Relaxed crystal structures

K2BiTeO6 (Fm-3m), relaxed in r2SCAN:
{"group": "Fm-3m", "cell": {"a": 8.245}, "sites": [["K", "8c", 0.25, 0.25, 0.25], ["Bi", "4a", 0, 0, 0], ["Te", "4b", 0.5, 0.5, 0.5], ["O", "24e", 0.265, 0, 0]]}

RaBiO3 (Fm-3m), relaxed in r2SCAN:
{"group": "Fm-3m", "cell": {"a": 8.815}, "sites": [["Ra", "8c", 0.25, 0.25, 0.25], ["Bi", "4a", 0, 0, 0], ["Bi", "4b", 0.5, 0.5, 0.5], ["O", "24e", 0.2585, 0, 0]]}

Ra2BiO4 (I4/mmm), relaxed in r2SCAN:
{"group": "I4/mmm", "cell": {"a": 4.402, "c": 13.937}, "sites": [["Ra", "4e", 0, 0, 0.3533], ["Bi", "2a", 0, 0, 0], ["O", "4c", 0, 0.5, 0], ["O", "4e", 0, 0, 0.1618]]}

Ra4Bi3O10 (I4/mmm), relaxed in r2SCAN:
{"group": "I4/mmm", "cell": {"a": 4.409, "c": 31.532}, "sites": [["Ra", "4e", 0, 0, 0.4311], ["Ra", "4e", 0, 0, 0.2964], ["Bi", "2a", 0, 0, 0], ["Bi", "4e", 0, 0, 0.1412], ["O", "4c", 0, 0.5, 0], ["O", "4e", 0, 0, 0.0701], ["O", "8g", 0, 0.5, 0.1404], ["O", "4e", 0, 0, 0.2111]]}

Ra2BiO4 (Cmmm), relaxed in r2SCAN:
{"group": "Cmmm", "cell": {"a": 6.22, "b": 13.939, "c": 6.243}, "sites": [["Bi", "2a", 0, 0, 0], ["Bi", "2c", 0.5, 0, 0.5], ["O", "8o", 0.2561, 0, 0.2622], ["O", "4i", 0, 0.1666, 0], ["O", "4j", 0, 0.3442, 0.5], ["Ra", "4i", 0, 0.3538, 0], ["Ra", "4j", 0, 0.1469, 0.5]]}

Ra3Bi2O7 (I4/mmm), relaxed in r2SCAN:
{"group": "I4/mmm", "cell": {"a": 4.415, "c": 22.682}, "sites": [["Ra", "2b", 0, 0, 0.5], ["Ra", "4e", 0, 0, 0.3144], ["Bi", "4e", 0, 0, 0.0988], ["O", "2a", 0, 0, 0], ["O", "8g", 0, 0.5, 0.0979], ["O", "4e", 0, 0, 0.1959]]}
